Relaxed structures from a DFT study of an adatom of O on free-standing monolayer BiOCl

They can include metastable forms and reference structures, such as a clean host or a free molecule. Learned potentials proposed many of the starting structures, and made any amorphous part.

A slab (Bi50Cl50O51, charge +1, net moment 1 μB), relaxed in HSE06:
151
Lattice="19.2772 0 0 0 19.2772 0 0 0 21" pbc="T T F"
Cl 7.719 0.003 6.947
Cl 0.004 3.848 6.949
Cl 15.431 3.848 6.949
Cl 3.856 3.854 6.94
Cl 7.718 3.858 6.945
Cl 11.581 3.854 6.939
Cl 0.004 7.719 6.944
Cl 3.86 7.718 6.944
Cl 7.718 7.718 6.945
Cl 11.575 7.719 6.944
Cl 15.432 7.719 6.944
Cl 0.005 11.59 6.949
Cl 3.855 11.583 6.939
Cl 7.718 11.578 6.945
Cl 11.581 11.583 6.94
Cl 15.433 11.59 6.949
Cl 7.719 15.433 6.947
Cl 0.009 0.01 6.953
Cl 3.848 0.003 6.951
Cl 11.59 0.003 6.952
Cl 15.428 0.01 6.954
Cl 0.009 15.429 6.954
Cl 3.847 15.433 6.952
Cl 11.59 15.434 6.951
Cl 15.427 15.427 6.953
Bi 5.796 1.938 8.329
Bi 9.641 1.936 8.329
Bi 17.36 1.927 8.325
Bi 1.957 1.957 8.311
Bi 13.48 1.958 8.307
Bi 1.939 5.796 8.327
Bi 5.795 5.794 8.329
Bi 9.643 5.794 8.329
Bi 13.5 5.796 8.326
Bi 17.358 5.791 8.325
Bi 1.937 9.641 8.327
Bi 5.794 9.644 8.329
Bi 9.643 9.644 8.329
Bi 13.499 9.641 8.327
Bi 17.357 9.645 8.325
Bi 1.957 13.48 8.308
Bi 5.795 13.501 8.328
Bi 9.641 13.5 8.329
Bi 13.48 13.48 8.31
Bi 17.354 13.509 8.324
Bi 1.925 17.36 8.329
Bi 5.79 17.358 8.328
Bi 9.646 17.357 8.329
Bi 13.511 17.354 8.328
Bi 17.357 17.357 8.343
O 1.928 0.016 9.593
O 5.79 0.006 9.591
O 9.647 0.006 9.592
O 13.51 0.015 9.592
O 17.357 -0.001 9.611
O 0.015 1.931 9.591
O 3.864 1.935 9.587
O 7.719 1.933 9.59
O 11.574 1.934 9.586
O 15.421 1.929 9.59
O 1.935 3.865 9.586
O 5.791 3.863 9.588
O 9.647 3.862 9.588
O 13.502 3.864 9.584
O 17.356 3.858 9.589
O 0.006 5.791 9.588
O 3.863 5.791 9.588
O 7.719 5.791 9.589
O 11.574 5.791 9.587
O 15.431 5.792 9.588
O 1.934 7.719 9.588
O 5.791 7.719 9.588
O 9.646 7.718 9.588
O 13.503 7.719 9.588
O 17.357 7.719 9.585
O 0.006 9.646 9.588
O 3.863 9.647 9.588
O 7.718 9.647 9.589
O 11.573 9.646 9.587
O 15.431 9.646 9.588
O 1.935 11.573 9.585
O 5.79 11.575 9.588
O 9.646 11.574 9.588
O 13.501 11.572 9.585
O 17.357 11.58 9.589
O 0.015 13.508 9.59
O 3.864 13.503 9.586
O 7.719 13.504 9.59
O 11.573 13.502 9.587
O 15.422 13.507 9.591
O 1.926 15.421 9.592
O 5.79 15.431 9.591
O 9.647 15.431 9.591
O 13.509 15.421 9.593
O 17.357 15.438 9.611
O 3.855 17.357 9.592
O 7.719 17.357 9.588
O 11.582 17.357 9.592
O 15.442 17.357 9.614
O 19.272 17.357 9.613
Bi 7.718 0.008 10.848
Bi 0.059 0.063 10.815
Bi 15.375 0.066 10.805
Bi 0.007 3.88 10.849
Bi 3.867 3.868 10.844
Bi 7.719 3.866 10.848
Bi 11.571 3.867 10.842
Bi 15.432 3.882 10.849
Bi 0.008 7.718 10.845
Bi 3.866 7.719 10.848
Bi 11.572 7.718 10.847
Bi 15.43 7.718 10.845
Bi 0.005 11.555 10.849
Bi 3.866 11.571 10.843
Bi 7.718 11.572 10.848
Bi 11.57 11.57 10.844
Bi 15.43 11.556 10.849
Bi 0.06 15.371 10.805
Bi 7.718 15.43 10.848
Bi 15.378 15.374 10.814
Bi 3.879 0.008 10.851
Bi 11.557 0.006 10.851
Bi 7.719 7.719 10.85
Bi 3.88 15.432 10.851
Bi 11.558 15.43 10.851
Cl 1.92 1.922 12.24
Cl 5.786 1.928 12.235
Cl 9.652 1.928 12.235
Cl 13.521 1.918 12.239
Cl 1.928 5.787 12.234
Cl 5.788 5.788 12.233
Cl 9.648 5.788 12.233
Cl 13.508 5.787 12.234
Cl 17.355 5.783 12.236
Cl 5.788 9.648 12.233
Cl 9.647 9.648 12.233
Cl 1.927 9.651 12.234
Cl 13.508 9.65 12.234
Cl 17.357 9.655 12.236
Cl 1.916 13.52 12.239
Cl 5.786 13.509 12.235
Cl 9.651 13.508 12.235
Cl 13.516 13.514 12.239
Cl 5.781 17.356 12.239
Cl 9.656 17.358 12.239
Cl 17.356 1.934 12.259
Cl 17.357 13.504 12.259
Cl 1.926 17.357 12.263
Cl 13.512 17.357 12.263
O 17.383 17.358 12.508
Cl 17.403 17.367 14.061

A slab (Bi50Cl50O51), relaxed in HSE06:
151
Lattice="19.2772 0 0 0 19.2772 0 0 0 21" pbc="T T F"
Cl 7.725 3.849 7.312
Cl 0.01 3.855 7.273
Cl 3.873 3.854 7.305
Cl 11.576 3.852 7.305
Cl 15.437 3.852 7.273
Cl 0.014 7.702 7.304
Cl 3.868 7.699 7.311
Cl 7.726 7.699 7.314
Cl 11.582 7.697 7.311
Cl 15.43 7.7 7.304
Cl 0.013 11.554 7.31
Cl 3.87 11.553 7.314
Cl 7.727 11.551 7.316
Cl 11.579 11.553 7.314
Cl 15.43 11.554 7.31
Cl 0.015 15.399 7.299
Cl 3.875 15.404 7.313
Cl 7.726 15.409 7.314
Cl 11.575 15.407 7.313
Cl 15.429 15.401 7.3
Cl 0.03 19.26 7.271
Cl 3.876 19.268 7.3
Cl 7.725 19.267 7.311
Cl 11.573 19.269 7.301
Cl 15.419 19.263 7.271
Bi 17.36 1.929 8.626
Bi 1.949 1.903 8.681
Bi 5.797 1.914 8.71
Bi 9.649 1.914 8.71
Bi 13.497 1.904 8.681
Bi 1.943 5.771 8.698
Bi 5.796 5.768 8.709
Bi 9.649 5.769 8.709
Bi 13.502 5.774 8.698
Bi 17.362 5.78 8.677
Bi 1.937 9.629 8.709
Bi 5.794 9.626 8.711
Bi 9.651 9.627 8.711
Bi 13.51 9.63 8.709
Bi 17.363 9.631 8.709
Bi 1.94 13.486 8.708
Bi 5.793 13.486 8.71
Bi 9.652 13.486 8.71
Bi 13.507 13.485 8.708
Bi 17.363 13.483 8.708
Bi 5.793 17.34 8.71
Bi 9.652 17.34 8.71
Bi 13.518 17.347 8.706
Bi 17.363 17.325 8.68
Bi 1.926 17.35 8.707
O 1.936 -0.001 9.947
O 13.513 -0.001 9.948
O 0.005 1.915 9.904
O 15.443 1.916 9.904
O 17.362 3.836 9.905
O 0.002 17.344 9.948
O 15.445 17.347 9.95
O 17.363 19.269 9.897
O 3.863 1.921 9.956
O 7.723 1.917 9.967
O 11.584 1.92 9.955
O 1.922 3.839 9.956
O 5.794 3.844 9.968
O 9.653 3.844 9.968
O 13.525 3.838 9.956
O 0.006 5.757 9.954
O 3.862 5.766 9.961
O 7.724 5.771 9.968
O 11.585 5.765 9.961
O 15.441 5.756 9.954
O 1.935 7.694 9.96
O 5.793 7.697 9.969
O 9.655 7.697 9.969
O 13.513 7.693 9.96
O 17.362 7.695 9.954
O 0.01 9.627 9.966
O 3.865 9.624 9.968
O 7.724 9.624 9.969
O 11.583 9.624 9.969
O 15.436 9.627 9.966
O 1.939 11.555 9.967
O 5.795 11.553 9.969
O 9.653 11.553 9.969
O 13.508 11.555 9.966
O 17.362 11.556 9.966
O 0.012 13.486 9.965
O 3.867 13.483 9.967
O 7.724 13.482 9.97
O 11.581 13.484 9.968
O 15.434 13.486 9.965
O 1.937 15.414 9.963
O 5.796 15.413 9.967
O 9.652 15.413 9.967
O 13.511 15.415 9.962
O 17.361 15.414 9.954
O 3.864 17.341 9.963
O 7.724 17.341 9.967
O 11.584 17.343 9.963
O 5.793 19.268 9.966
O 9.654 19.268 9.966
Bi 15.491 0.039 11.199
Bi 19.226 0.045 11.203
Bi 0.001 3.832 11.172
Bi 3.862 3.841 11.218
Bi 7.723 3.843 11.227
Bi 11.584 3.841 11.218
Bi 15.443 3.836 11.171
Bi 0.009 7.694 11.219
Bi 3.863 7.697 11.221
Bi 7.722 7.698 11.224
Bi 11.582 7.699 11.221
Bi 15.438 7.696 11.219
Bi 0.013 11.562 11.223
Bi 3.867 11.557 11.224
Bi 7.722 11.556 11.224
Bi 11.579 11.557 11.224
Bi 15.435 11.562 11.224
Bi 0.014 15.43 11.213
Bi 3.862 15.418 11.225
Bi 7.722 15.412 11.224
Bi 11.583 15.416 11.224
Bi 15.433 15.428 11.214
Bi 3.847 19.264 11.216
Bi 7.722 19.265 11.223
Bi 11.598 19.264 11.216
O 17.375 1.715 12.055
Cl 1.906 1.914 12.607
Cl 5.789 1.923 12.618
Cl 9.661 1.923 12.617
Cl 13.539 1.914 12.606
Cl 13.532 5.75 12.605
Cl 1.918 5.755 12.606
Cl 5.788 5.766 12.619
Cl 9.662 5.765 12.619
Cl 17.362 5.753 12.605
Cl 1.933 9.618 12.618
Cl 5.793 9.621 12.621
Cl 9.659 9.62 12.621
Cl 13.513 9.616 12.618
Cl 17.36 9.615 12.617
Cl 1.939 13.485 12.618
Cl 5.797 13.481 12.621
Cl 9.656 13.483 12.621
Cl 13.509 13.488 12.618
Cl 17.36 13.487 12.616
Cl 1.946 17.334 12.605
Cl 5.793 17.339 12.618
Cl 9.658 17.341 12.617
Cl 13.507 17.341 12.604
Cl 17.363 17.374 12.607
Cl 17.367 1.821 13.729

A slab (Bi50Cl50O51), relaxed in HSE06:
151
Lattice="19.2772 0 0 0 19.2772 0 0 0 21" pbc="T T F"
Cl -0.001 0.01 7.273
Cl 3.86 0.01 7.306
Cl 7.711 0.006 7.314
Cl 11.563 0.01 7.306
Cl 15.423 0.009 7.273
Cl 0.002 3.858 7.305
Cl 3.854 3.854 7.313
Cl 7.712 3.857 7.316
Cl 11.569 3.854 7.313
Cl 15.42 3.857 7.306
Cl 0.001 7.71 7.312
Cl 3.857 7.71 7.315
Cl 7.712 7.708 7.318
Cl 11.566 7.71 7.315
Cl 15.419 7.711 7.312
Cl 0.004 11.556 7.3
Cl 3.862 11.561 7.314
Cl 7.712 11.567 7.316
Cl 11.561 11.563 7.314
Cl 15.417 11.557 7.3
Cl 0.017 15.416 7.27
Cl 3.864 15.426 7.302
Cl 7.711 15.425 7.313
Cl 11.56 15.427 7.302
Cl 15.406 15.418 7.27
Bi 17.349 17.365 8.625
Bi 1.931 1.929 8.699
Bi 5.785 1.925 8.71
Bi 9.637 1.926 8.71
Bi 13.49 1.93 8.699
Bi 17.35 1.939 8.678
Bi 1.925 5.787 8.711
Bi 5.782 5.784 8.713
Bi 9.64 5.784 8.713
Bi 13.498 5.787 8.711
Bi 17.35 5.789 8.711
Bi 1.927 9.644 8.709
Bi 5.781 9.644 8.712
Bi 9.641 9.643 8.712
Bi 13.495 9.643 8.709
Bi 17.349 9.64 8.709
Bi 1.913 13.508 8.707
Bi 5.78 13.498 8.711
Bi 9.64 13.497 8.711
Bi 13.507 13.507 8.707
Bi 17.35 13.483 8.679
Bi 1.936 17.34 8.681
Bi 5.784 17.348 8.712
Bi 9.637 17.348 8.712
Bi 13.485 17.34 8.681
O 15.432 13.504 9.949
O 19.266 13.503 9.949
O 1.922 15.433 9.949
O 13.5 15.433 9.949
O 17.35 15.426 9.896
O 15.43 17.35 9.904
O 19.269 17.35 9.903
O 17.349 19.269 9.905
O 5.782 0.001 9.97
O 9.64 0.001 9.97
O 3.849 1.922 9.962
O 7.711 1.928 9.97
O 11.573 1.922 9.963
O 15.429 1.913 9.955
O 19.27 1.913 9.955
O 1.921 3.851 9.962
O 5.78 3.854 9.971
O 9.642 3.854 9.971
O 13.5 3.851 9.962
O 17.35 3.852 9.955
O 3.852 5.782 9.969
O 7.711 5.781 9.97
O 11.57 5.782 9.97
O 15.423 5.784 9.968
O 19.275 5.784 9.967
O 1.926 7.713 9.968
O 5.782 7.71 9.97
O 9.64 7.711 9.971
O 13.496 7.713 9.968
O 17.349 7.714 9.967
O -0.001 9.643 9.966
O 3.854 9.641 9.968
O 7.711 9.64 9.971
O 11.568 9.641 9.969
O 15.422 9.643 9.967
O 1.923 11.572 9.964
O 5.783 11.57 9.968
O 9.639 11.571 9.968
O 13.499 11.573 9.964
O 17.349 11.572 9.955
O 3.851 13.499 9.964
O 7.711 13.499 9.968
O 11.571 13.5 9.964
O 5.78 15.425 9.967
O 9.641 15.426 9.968
O 3.85 17.355 9.957
O 7.711 17.351 9.969
O 11.572 17.355 9.957
O 1.909 19.272 9.956
O 13.513 19.272 9.956
Bi 3.849 -0.001 11.219
Bi 7.711 0 11.229
Bi 11.571 -0.002 11.219
Bi 3.852 3.855 11.222
Bi 7.711 3.856 11.226
Bi 11.57 3.856 11.223
Bi 15.424 3.851 11.22
Bi 19.275 3.851 11.22
Bi 0 7.719 11.225
Bi 3.854 7.715 11.225
Bi 7.711 7.714 11.226
Bi 11.567 7.715 11.225
Bi 15.423 7.719 11.225
Bi 0.001 11.587 11.214
Bi 3.85 11.576 11.226
Bi 7.71 11.569 11.226
Bi 11.572 11.575 11.226
Bi 15.42 11.587 11.214
Bi 3.833 15.422 11.217
Bi 7.711 15.422 11.225
Bi 11.588 15.421 11.217
Bi 15.48 15.476 11.199
Bi 19.216 15.478 11.201
Bi 15.433 19.268 11.173
Bi 19.265 19.267 11.173
O 17.356 17.158 12.055
Cl 1.904 1.91 12.605
Cl 5.774 1.924 12.621
Cl 9.649 1.923 12.621
Cl 13.519 1.908 12.605
Cl 17.35 1.906 12.607
Cl 1.921 5.774 12.619
Cl 5.779 5.778 12.622
Cl 9.644 5.778 12.622
Cl 13.5 5.774 12.62
Cl 17.349 5.773 12.618
Cl 1.926 9.642 12.619
Cl 5.783 9.639 12.622
Cl 9.641 9.64 12.622
Cl 13.496 9.644 12.619
Cl 17.349 9.644 12.617
Cl 1.931 13.494 12.606
Cl 5.779 13.496 12.619
Cl 9.644 13.498 12.619
Cl 13.492 13.495 12.606
Cl 17.349 13.533 12.607
Cl 1.893 17.347 12.608
Cl 13.529 17.347 12.608
Cl 5.775 17.358 12.619
Cl 9.647 17.358 12.619
Cl 17.355 17.248 13.73

A slab (Bi50Cl50O51), relaxed in HSE06:
151
Lattice="19.2772 0 0 0 19.2772 0 0 0 21" pbc="T T F"
Cl -0.002 0 7.073
Cl 3.849 -0.001 7.062
Cl 7.712 0 7.056
Cl 11.574 -0.001 7.062
Cl 15.425 0 7.073
Cl 3.853 3.855 7.054
Cl 7.712 3.857 7.053
Cl 11.57 3.855 7.054
Cl 15.425 3.851 7.062
Cl 19.275 3.851 7.062
Cl -0.001 7.714 7.056
Cl 3.854 7.714 7.053
Cl 7.711 7.714 7.052
Cl 11.569 7.714 7.053
Cl 15.425 7.714 7.056
Cl 3.852 11.572 7.054
Cl 7.711 11.57 7.053
Cl 11.571 11.572 7.054
Cl 15.426 11.577 7.062
Cl 19.274 11.577 7.062
Cl 3.849 15.427 7.062
Cl 7.712 15.425 7.056
Cl 11.574 15.427 7.062
Cl 15.425 15.428 7.073
Cl 19.275 15.428 7.074
Bi 1.933 1.935 8.455
Bi 5.784 1.931 8.454
Bi 9.639 1.931 8.453
Bi 13.49 1.935 8.455
Bi 17.35 1.921 8.471
Bi 1.929 5.786 8.454
Bi 5.785 5.786 8.451
Bi 9.638 5.786 8.451
Bi 13.494 5.786 8.453
Bi 17.35 5.784 8.454
Bi 1.929 9.64 8.454
Bi 5.785 9.64 8.452
Bi 9.638 9.64 8.452
Bi 13.494 9.64 8.454
Bi 17.35 9.642 8.454
Bi 1.934 13.49 8.455
Bi 5.784 13.496 8.454
Bi 9.639 13.496 8.454
Bi 13.489 13.491 8.455
Bi 17.35 13.504 8.472
Bi 1.92 17.351 8.472
Bi 5.782 17.352 8.454
Bi 9.641 17.352 8.454
Bi 13.504 17.351 8.471
Bi 17.35 17.351 8.479
O 1.932 0.007 9.72
O 5.785 0.002 9.711
O 9.638 0.002 9.711
O 13.491 0.007 9.72
O 0.005 1.933 9.72
O 3.859 1.932 9.712
O 7.712 1.93 9.71
O 11.564 1.932 9.712
O 15.418 1.933 9.72
O 1.93 3.86 9.712
O 5.785 3.859 9.708
O 9.638 3.859 9.708
O 13.493 3.86 9.712
O 17.35 3.859 9.717
O 0.001 5.786 9.711
O 3.857 5.787 9.708
O 7.712 5.786 9.708
O 11.566 5.787 9.708
O 15.422 5.786 9.711
O 1.928 7.713 9.71
O 5.784 7.713 9.708
O 9.639 7.713 9.708
O 13.495 7.713 9.71
O 17.35 7.713 9.711
O 0.001 9.64 9.712
O 3.857 9.64 9.708
O 7.712 9.64 9.708
O 11.566 9.64 9.708
O 15.423 9.64 9.712
O 1.93 11.566 9.713
O 5.785 11.568 9.708
O 9.638 11.568 9.708
O 13.493 11.566 9.712
O 17.35 11.567 9.717
O 0.005 13.493 9.721
O 3.858 13.494 9.713
O 7.712 13.496 9.71
O 11.565 13.494 9.712
O 15.418 13.493 9.721
O 1.931 15.42 9.721
O 5.785 15.424 9.712
O 9.639 15.424 9.711
O 13.492 15.42 9.72
O 17.35 15.432 9.747
O 3.858 17.352 9.717
O 7.712 17.352 9.711
O 11.565 17.352 9.717
O 15.429 17.352 9.746
O 19.271 17.352 9.746
O 17.35 19.273 9.746
Bi 0.027 0.028 10.988
Bi 3.863 0.001 10.975
Bi 7.712 0.003 10.968
Bi 11.56 0.001 10.975
Bi 15.396 0.028 10.988
Bi -0.001 3.865 10.975
Bi 3.857 3.859 10.969
Bi 7.712 3.859 10.967
Bi 11.566 3.859 10.969
Bi 15.423 3.865 10.975
Bi 0.001 7.713 10.968
Bi 3.857 7.713 10.967
Bi 7.712 7.713 10.968
Bi 11.566 7.713 10.967
Bi 15.422 7.713 10.968
Bi 0 11.56 10.975
Bi 3.858 11.567 10.969
Bi 7.712 11.568 10.968
Bi 11.565 11.567 10.969
Bi 15.423 11.561 10.975
Bi 0.027 15.397 10.988
Bi 3.864 15.425 10.975
Bi 7.712 15.424 10.968
Bi 11.56 15.425 10.975
Bi 15.396 15.397 10.988
Cl 1.939 1.941 12.371
Cl 5.787 1.932 12.365
Cl 9.636 1.932 12.365
Cl 13.484 1.941 12.371
Cl 17.35 1.944 12.367
Cl 1.93 5.789 12.365
Cl 5.786 5.788 12.363
Cl 9.637 5.788 12.363
Cl 13.493 5.789 12.365
Cl 17.35 5.787 12.367
Cl 1.93 9.638 12.365
Cl 5.786 9.639 12.363
Cl 9.637 9.639 12.363
Cl 13.493 9.638 12.365
Cl 17.35 9.64 12.367
Cl 1.938 13.487 12.372
Cl 5.787 13.494 12.365
Cl 9.636 13.494 12.365
Cl 13.485 13.487 12.371
Cl 17.35 13.484 12.368
Cl 1.942 17.353 12.368
Cl 5.786 17.352 12.367
Cl 9.638 17.352 12.367
Cl 13.481 17.352 12.368
Cl 17.35 17.353 12.38
O 17.347 17.362 13.948

A slab (Bi50Cl50O51, charge -1, net moment 1 μB), relaxed in HSE06:
151
Lattice="19.2772 0 0 0 19.2772 0 0 0 21" pbc="T T F"
Cl 0 -0.001 7.04
Cl 3.932 0.002 6.978
Cl 7.708 0.003 6.988
Cl 0.003 3.933 6.978
Cl 3.886 3.886 7.004
Cl 7.707 3.859 6.98
Cl 11.563 3.859 6.974
Cl 15.39 3.887 6.997
Cl 0.003 7.709 6.988
Cl 3.86 7.707 6.979
Cl 7.713 7.712 6.964
Cl 11.561 7.716 6.962
Cl 15.417 7.714 6.974
Cl 3.861 11.562 6.974
Cl 7.717 11.561 6.962
Cl 11.564 11.564 6.964
Cl 15.417 11.569 6.979
Cl 19.275 11.567 6.988
Cl 19.274 15.343 6.978
Cl 3.888 15.389 6.997
Cl 7.715 15.418 6.974
Cl 11.57 15.418 6.98
Cl 15.391 15.391 7.003
Cl 11.569 19.275 6.988
Cl 15.344 19.274 6.978
Bi 5.757 1.931 8.39
Bi 9.638 1.927 8.389
Bi 13.517 1.935 8.382
Bi 1.931 5.756 8.39
Bi 5.792 5.792 8.382
Bi 9.638 5.786 8.387
Bi 13.485 5.793 8.376
Bi 17.343 5.761 8.383
Bi 1.927 9.638 8.389
Bi 5.786 9.637 8.387
Bi 9.639 9.639 8.382
Bi 13.492 9.64 8.387
Bi 17.35 9.64 8.389
Bi 1.934 13.517 8.382
Bi 5.792 13.485 8.376
Bi 9.64 13.491 8.387
Bi 13.486 13.485 8.382
Bi 17.347 13.522 8.39
Bi 5.761 17.343 8.382
Bi 9.64 17.35 8.389
Bi 13.521 17.347 8.39
Bi 1.876 1.875 8.506
Bi 17.409 1.869 8.504
Bi 1.869 17.41 8.504
Bi 17.403 17.403 8.506
O 5.779 -0.001 9.642
O 9.639 0 9.644
O 13.499 0.001 9.642
O 7.711 1.93 9.647
O 11.566 1.93 9.644
O 9.638 3.855 9.637
O 13.48 3.878 9.646
O -0.001 5.779 9.642
O 7.72 5.791 9.644
O 11.556 5.792 9.64
O 15.399 5.797 9.646
O 1.931 7.711 9.647
O 5.791 7.72 9.643
O 9.638 7.716 9.636
O 13.485 7.721 9.64
O 17.347 7.712 9.644
O 0 9.639 9.643
O 3.856 9.638 9.637
O 7.717 9.638 9.637
O 11.561 9.639 9.637
O 15.422 9.639 9.637
O 1.93 11.566 9.644
O 5.793 11.556 9.64
O 9.639 11.561 9.636
O 13.486 11.557 9.643
O 17.347 11.566 9.647
O 0.001 13.498 9.642
O 3.879 13.48 9.646
O 7.722 13.485 9.641
O 11.557 13.486 9.644
O 5.798 15.399 9.646
O 9.639 15.422 9.637
O 7.712 17.348 9.644
O 11.567 17.347 9.647
O 2.05 0.001 9.669
O 17.228 -0.001 9.669
O 0.002 2.05 9.669
O 3.882 1.959 9.703
O 15.389 1.959 9.691
O 1.959 3.882 9.703
O 5.791 3.878 9.658
O 17.318 3.888 9.691
O 3.878 5.791 9.658
O 15.399 13.486 9.658
O 1.959 15.388 9.691
O 13.486 15.399 9.658
O 17.318 15.395 9.703
O -0.001 17.227 9.669
O 3.888 17.318 9.691
O 15.395 17.318 9.703
Bi 7.71 -0.001 10.899
Bi 11.567 0 10.899
Bi 15.398 0.009 10.892
Bi 7.719 3.85 10.905
Bi 3.897 3.896 10.908
Bi 11.562 3.852 10.899
Bi 15.386 3.891 10.904
Bi 19.269 3.878 10.892
Bi -0.001 7.71 10.899
Bi 3.849 7.719 10.905
Bi 7.713 7.713 10.898
Bi 11.565 7.712 10.897
Bi 15.426 7.715 10.899
Bi 0 11.567 10.899
Bi 3.852 11.562 10.899
Bi 7.712 11.565 10.897
Bi 11.565 11.565 10.898
Bi 15.428 11.559 10.905
Bi 0.009 15.399 10.892
Bi 3.892 15.386 10.904
Bi 7.715 15.425 10.899
Bi 11.559 15.427 10.905
Bi 15.381 15.381 10.908
Bi 3.879 19.268 10.892
Bi 0 0 11.946
Cl 9.639 1.927 12.31
Cl 5.845 1.954 12.335
Cl 13.437 1.958 12.33
Cl 1.955 5.846 12.335
Cl 5.804 5.803 12.324
Cl 9.639 5.79 12.314
Cl 13.47 5.807 12.319
Cl 17.319 5.842 12.33
Cl 1.928 9.638 12.31
Cl 5.791 9.638 12.314
Cl 9.639 9.638 12.312
Cl 13.486 9.638 12.314
Cl 17.35 9.638 12.31
Cl 1.959 13.435 12.33
Cl 17.323 13.431 12.335
Cl 5.807 13.47 12.319
Cl 9.639 13.486 12.314
Cl 13.473 13.473 12.324
Cl 5.841 17.319 12.33
Cl 13.432 17.322 12.335
Cl 9.639 17.35 12.31
Cl 17.321 1.958 12.377
Cl 1.958 17.318 12.377
Cl 1.898 1.899 12.485
Cl 17.379 17.377 12.484
O -0.001 19.274 14.038

A slab (Bi50Cl50O51, charge -1, net moment 1 μB), relaxed in HSE06:
151
Lattice="19.2772 0 0 0 19.2772 0 0 0 21" pbc="T T F"
Cl 11.574 -0.001 7.045
Cl 15.428 3.849 7.045
Cl 19.274 3.847 7.046
Cl 3.852 3.852 7.036
Cl 7.71 3.854 7.034
Cl 11.57 3.854 7.035
Cl -0.002 7.712 7.038
Cl 3.852 7.712 7.035
Cl 7.71 7.711 7.033
Cl 11.569 7.711 7.034
Cl 15.426 7.712 7.038
Cl -0.002 11.576 7.048
Cl 3.851 11.571 7.037
Cl 7.71 11.568 7.035
Cl 11.57 11.569 7.036
Cl 15.425 11.574 7.047
Cl 3.848 15.425 7.048
Cl 7.71 15.423 7.038
Cl 11.573 15.423 7.046
Cl 3.848 19.275 7.047
Cl 7.71 19.275 7.038
Cl 15.423 15.422 7.061
Cl 19.272 15.427 7.063
Cl 15.423 19.275 7.06
Cl 19.271 19.271 7.062
Bi 9.639 1.928 8.45
Bi 5.784 5.783 8.448
Bi 9.637 5.784 8.447
Bi 5.785 9.638 8.448
Bi 9.638 9.638 8.448
Bi 1.933 1.932 8.456
Bi 5.784 1.928 8.451
Bi 13.489 1.932 8.453
Bi 17.349 1.919 8.473
Bi 1.928 5.783 8.451
Bi 13.492 5.784 8.45
Bi 17.349 5.781 8.451
Bi 1.929 9.637 8.451
Bi 13.493 9.639 8.451
Bi 17.349 9.64 8.452
Bi 1.934 13.487 8.457
Bi 5.784 13.494 8.451
Bi 9.64 13.494 8.451
Bi 13.49 13.489 8.454
Bi 17.35 13.504 8.476
Bi 1.918 17.348 8.477
Bi 5.782 17.349 8.452
Bi 9.642 17.349 8.451
Bi 13.508 17.349 8.471
Bi 17.354 17.35 8.49
O 1.931 0.005 9.72
O 5.785 0 9.707
O 9.639 0 9.705
O 13.49 0.007 9.716
O 0.005 1.93 9.719
O 3.859 1.93 9.708
O 7.711 1.928 9.704
O 11.563 1.931 9.706
O 15.416 1.931 9.717
O 1.93 3.858 9.708
O 5.784 3.857 9.702
O 9.637 3.857 9.701
O 13.492 3.859 9.707
O 17.35 3.857 9.713
O 0 5.784 9.706
O 3.856 5.784 9.703
O 7.71 5.784 9.701
O 11.565 5.785 9.701
O 15.422 5.784 9.706
O 1.928 7.711 9.704
O 5.784 7.711 9.701
O 9.637 7.711 9.701
O 13.494 7.711 9.704
O 17.35 7.711 9.705
O 0 9.638 9.707
O 3.857 9.637 9.703
O 7.711 9.637 9.701
O 11.565 9.637 9.702
O 15.422 9.638 9.707
O 1.93 11.564 9.709
O 5.785 11.565 9.703
O 9.637 11.565 9.703
O 13.492 11.563 9.709
O 17.35 11.565 9.715
O 0.005 13.492 9.721
O 3.859 13.492 9.709
O 7.711 13.494 9.705
O 11.563 13.491 9.708
O 15.416 13.49 9.72
O 1.931 15.417 9.722
O 5.785 15.422 9.707
O 9.638 15.422 9.706
O 13.491 15.415 9.718
O 3.858 17.35 9.715
O 7.712 17.35 9.705
O 11.566 17.349 9.712
O 15.426 17.35 9.748
O 17.348 19.271 9.75
O 17.348 15.427 9.752
O 19.271 17.349 9.75
Bi 0.03 0.028 10.988
Bi 3.866 -0.002 10.97
Bi 7.713 0 10.96
Bi 11.561 -0.002 10.967
Bi 15.397 0.028 10.984
Bi 3.857 3.857 10.961
Bi 7.711 3.856 10.958
Bi 11.564 3.857 10.96
Bi 15.42 3.864 10.967
Bi 19.275 3.863 10.969
Bi 0 7.709 10.961
Bi 3.857 7.71 10.959
Bi 7.711 7.711 10.958
Bi 11.565 7.711 10.958
Bi 15.421 7.711 10.96
Bi -0.001 11.555 10.97
Bi 3.859 11.563 10.962
Bi 7.712 11.565 10.959
Bi 11.565 11.565 10.961
Bi 15.423 11.558 10.969
Bi 0.03 15.39 10.99
Bi 3.866 15.422 10.97
Bi 7.714 15.422 10.96
Bi 11.562 15.423 10.968
Bi 15.397 15.395 10.986
Cl 1.938 1.94 12.381
Cl 5.787 1.93 12.373
Cl 9.635 1.931 12.371
Cl 13.48 1.941 12.378
Cl 17.35 1.943 12.378
Cl 1.93 5.788 12.373
Cl 5.785 5.786 12.37
Cl 9.636 5.786 12.37
Cl 13.493 5.787 12.372
Cl 17.351 5.786 12.374
Cl 1.929 9.636 12.373
Cl 5.784 9.636 12.371
Cl 9.635 9.635 12.37
Cl 13.491 9.634 12.373
Cl 17.35 9.637 12.375
Cl 1.937 13.487 12.382
Cl 5.787 13.492 12.374
Cl 9.633 13.491 12.373
Cl 13.479 13.481 12.381
Cl 17.349 13.478 12.379
Cl 1.943 17.351 12.378
Cl 5.786 17.351 12.375
Cl 9.636 17.351 12.374
Cl 13.474 17.351 12.378
Cl 17.345 17.351 12.396
O 17.347 17.348 13.967
